Relaxed structures from a DFT study of the reaction NH2* + H2S → SH* + NH3 (surface group's replacement) on GaN(10-10), with one NH2 on each top Ga and one H on each top N

They can include metastable forms and reference structures, such as a clean host or a free molecule. Learned potentials proposed many of the starting structures, and made any amorphous part.

A slab (Ga48H35N59S), relaxed in r2SCAN+rVV10 with the first 72 atoms held:
143
Lattice="10.8451 0 0 -4.9375 9.0948 0 0 0 30" pbc="T T F"
H 2.153 0.94 6
H 4.947 2.454 6.001
H 7.739 3.969 6
H -0.313 5.485 6.001
H 2.476 7.002 6
H 5.27 8.517 6.001
H 4.32 0.944 6.148
H 7.113 2.458 6.148
H -0.94 3.975 6.149
H 1.854 5.49 6.149
H 4.644 7.007 6.148
H -3.407 8.523 6.148
N 1.445 0.383 6.471
N 4.237 1.899 6.471
N 7.03 3.414 6.471
N -1.023 4.93 6.472
N 1.769 6.446 6.472
N 4.561 7.962 6.471
H 8.385 1.216 7.479
H 0.332 2.733 7.479
H 3.125 4.248 7.479
H 5.918 5.764 7.479
H -2.136 7.279 7.479
H 0.656 8.796 7.479
Ga 1.394 0.711 8.309
Ga 4.186 2.227 8.309
Ga 6.978 3.742 8.309
Ga -1.074 5.258 8.31
Ga 1.718 6.775 8.31
Ga 4.51 8.29 8.309
N 8.537 0.934 8.448
N 0.484 2.45 8.448
N 3.276 3.966 8.448
N 6.068 5.481 8.448
N -1.985 6.997 8.448
N 0.807 8.513 8.448
Ga 6.809 0.778 9.312
N 3.084 0.95 9.274
Ga -1.244 2.294 9.312
N 5.876 2.466 9.274
Ga 1.548 3.81 9.312
N 8.668 3.982 9.274
Ga 4.341 5.326 9.312
N 0.615 5.498 9.275
Ga -3.712 6.842 9.312
N 3.407 7.013 9.274
Ga -0.92 8.357 9.312
N 6.199 8.529 9.274
N 7.122 0.198 11.128
Ga 2.79 1.514 11.105
N -0.93 1.714 11.127
Ga 5.582 3.03 11.106
N 1.862 3.23 11.127
Ga 8.374 4.546 11.106
N 4.654 4.746 11.127
Ga 0.321 6.062 11.106
N -3.399 6.261 11.127
Ga 3.113 7.577 11.106
N -0.607 7.777 11.128
Ga 5.905 9.093 11.105
Ga 5.421 0.001 12.048
N 1.697 0.198 12.031
Ga 8.213 1.517 12.047
N 4.49 1.714 12.031
Ga 0.16 3.033 12.048
N 7.282 3.229 12.032
Ga 2.952 4.549 12.048
N -0.771 4.745 12.031
Ga 5.744 6.064 12.048
N 2.021 6.261 12.031
Ga -2.309 7.58 12.048
N 4.813 7.777 12.031
Ga 1.395 0.76 13.863
N 8.517 0.955 13.88
Ga 4.187 2.275 13.863
N 0.463 2.47 13.878
Ga 6.979 3.791 13.864
N 3.256 3.987 13.874
Ga -1.074 5.306 13.863
N 6.048 5.502 13.875
Ga 1.718 6.822 13.863
N -2.006 7.017 13.874
Ga 4.51 8.339 13.864
N 0.787 8.534 13.878
Ga 6.815 0.756 14.801
N 3.096 0.956 14.784
Ga 9.61 2.272 14.803
N 5.889 2.47 14.783
Ga 1.557 3.789 14.798
N -2.163 3.985 14.785
Ga 4.347 5.305 14.796
N 0.628 5.503 14.784
Ga 7.14 6.82 14.796
N 3.418 7.02 14.785
Ga -0.915 8.335 14.797
N -4.633 8.536 14.786
Ga -0.005 0.012 16.607
N 7.11 0.193 16.638
Ga 2.783 1.536 16.603
N 9.908 1.707 16.641
Ga 5.572 3.049 16.601
N 1.855 3.229 16.622
Ga -2.476 4.567 16.602
N 4.645 4.741 16.619
Ga 0.314 6.079 16.602
N 7.438 6.257 16.62
Ga 3.107 7.594 16.606
N -0.62 7.771 16.62
N 1.719 0.174 17.485
N 4.508 1.69 17.481
N 7.299 3.206 17.472
N -0.751 4.72 17.481
N 2.04 6.236 17.484
N 4.838 7.742 17.473
Ga 8.214 1.486 17.581
Ga 0.175 2.999 17.596
Ga 2.964 4.509 17.589
Ga 5.755 6.016 17.584
Ga -2.304 7.538 17.588
Ga 0.475 9.056 17.59
H 1.552 0.54 18.427
H 4.332 2.066 18.42
H 7.134 3.555 18.422
H -0.933 5.088 18.421
H 1.86 6.596 18.426
H 4.658 8.085 18.422
N 0.564 2.415 19.346
N 3.306 3.858 19.322
N 6.076 5.373 19.322
N -2.002 6.871 19.324
N 0.726 8.381 19.333
H 0.04 7.654 19.532
H 2.588 3.187 19.592
H 5.391 4.666 19.579
H -2.711 6.18 19.566
S 8.489 0.889 19.746
H -0.109 1.732 19.685
H 2.622 8.991 19.665
H 0.538 3.168 20.027
H 3.324 4.569 20.045
H 6.049 6.078 20.051
H -2.022 7.571 20.058
H 0.636 9.072 20.071

A slab (Ga48H35N59S), relaxed in r2SCAN+rVV10 with the first 72 atoms held:
143
Lattice="10.8451 0 0 -4.9375 9.0948 0 0 0 30" pbc="T T F"
H 2.153 0.94 6
H 4.947 2.454 6.001
H 7.739 3.969 6
H -0.313 5.485 6.001
H 2.476 7.003 6
H 5.271 8.517 6.001
H 4.32 0.944 6.148
H 7.113 2.458 6.148
H -0.94 3.975 6.149
H 1.854 5.49 6.149
H 4.644 7.007 6.148
H -3.407 8.523 6.148
N 1.445 0.383 6.471
N 4.237 1.899 6.471
N 7.03 3.414 6.471
N -1.023 4.93 6.472
N 1.769 6.446 6.472
N 4.561 7.962 6.471
H 8.385 1.216 7.479
H 0.332 2.733 7.479
H 3.125 4.248 7.479
H 5.918 5.764 7.479
H -2.135 7.279 7.479
H 0.656 8.796 7.479
Ga 1.394 0.711 8.309
Ga 4.186 2.227 8.309
Ga 6.979 3.743 8.309
Ga -1.074 5.258 8.309
Ga 1.718 6.775 8.31
Ga 4.51 8.29 8.309
N 8.537 0.934 8.448
N 0.484 2.45 8.448
N 3.276 3.966 8.448
N 6.068 5.481 8.448
N -1.985 6.997 8.448
N 0.807 8.513 8.448
Ga 6.809 0.778 9.312
N 3.084 0.95 9.274
Ga -1.244 2.294 9.312
N 5.876 2.466 9.274
Ga 1.548 3.81 9.312
N 8.668 3.982 9.274
Ga 4.341 5.326 9.312
N 0.615 5.498 9.275
Ga -3.712 6.841 9.312
N 3.407 7.013 9.274
Ga -0.92 8.357 9.312
N 6.199 8.529 9.274
N 7.122 0.198 11.127
Ga 2.79 1.514 11.105
N -0.93 1.714 11.127
Ga 5.582 3.03 11.106
N 1.862 3.23 11.127
Ga 8.374 4.546 11.106
N 4.654 4.745 11.127
Ga 0.321 6.062 11.106
N -3.399 6.261 11.127
Ga 3.113 7.577 11.106
N -0.607 7.777 11.128
Ga 5.905 9.093 11.105
Ga 5.421 0.001 12.048
N 1.697 0.198 12.031
Ga 8.213 1.517 12.047
N 4.489 1.714 12.031
Ga 0.16 3.033 12.048
N 7.282 3.229 12.032
Ga 2.952 4.549 12.048
N -0.771 4.745 12.031
Ga 5.745 6.064 12.048
N 2.021 6.261 12.031
Ga -2.309 7.58 12.048
N 4.813 7.777 12.031
Ga 1.395 0.761 13.864
N 8.518 0.956 13.879
Ga 4.186 2.275 13.864
N 0.464 2.472 13.88
Ga 6.977 3.789 13.863
N 3.256 3.986 13.878
Ga -1.075 5.306 13.862
N 6.048 5.502 13.874
Ga 1.718 6.821 13.863
N -2.005 7.019 13.874
Ga 4.509 8.338 13.862
N 0.788 8.534 13.876
Ga 6.816 0.757 14.801
N 3.094 0.957 14.79
Ga 9.61 2.273 14.802
N 5.887 2.47 14.786
Ga 1.558 3.789 14.801
N 8.68 3.985 14.782
Ga 4.349 5.304 14.799
N 0.626 5.5 14.78
Ga 7.139 6.821 14.794
N 3.421 7.019 14.78
Ga -0.914 8.337 14.797
N -4.634 8.538 14.785
Ga 10.83 0.015 16.603
N 7.117 0.198 16.629
Ga 2.795 1.534 16.611
N -0.927 1.719 16.642
Ga 5.572 3.039 16.607
N 1.862 3.225 16.637
Ga 8.363 4.567 16.596
N 4.651 4.736 16.624
Ga 0.317 6.088 16.597
N 7.435 6.257 16.616
Ga 3.104 7.594 16.602
N -0.619 7.778 16.619
N 1.714 0.172 17.481
N 4.514 1.678 17.494
N 7.301 3.203 17.472
N -0.763 4.733 17.474
N 2.04 6.232 17.461
N 4.836 7.743 17.472
Ga 8.223 1.476 17.591
Ga 0.173 3.03 17.58
Ga 2.969 4.525 17.59
Ga 5.752 6.024 17.582
Ga -2.296 7.528 17.579
Ga 0.498 9.043 17.604
H 1.532 0.441 18.447
H 4.327 2.06 18.429
H 7.165 3.528 18.432
H -0.946 5.118 18.409
H 1.832 6.636 18.388
H 4.627 8.097 18.414
N 3.313 3.9 19.337
N 6.107 5.463 19.348
N -2.021 6.886 19.323
N 0.82 8.261 19.269
N 0.306 2.602 19.423
H 5.613 4.616 19.61
H -2.788 6.263 19.582
H 0.027 7.756 19.645
S 8.512 0.856 19.725
H 9.693 1.601 19.758
H 1.118 2.105 19.765
H 2.445 3.612 19.776
H 3.682 4.636 19.93
H 0.149 3.385 20.047
H -1.965 7.595 20.047
H 1.232 8.834 19.994
H 5.877 6.153 20.055
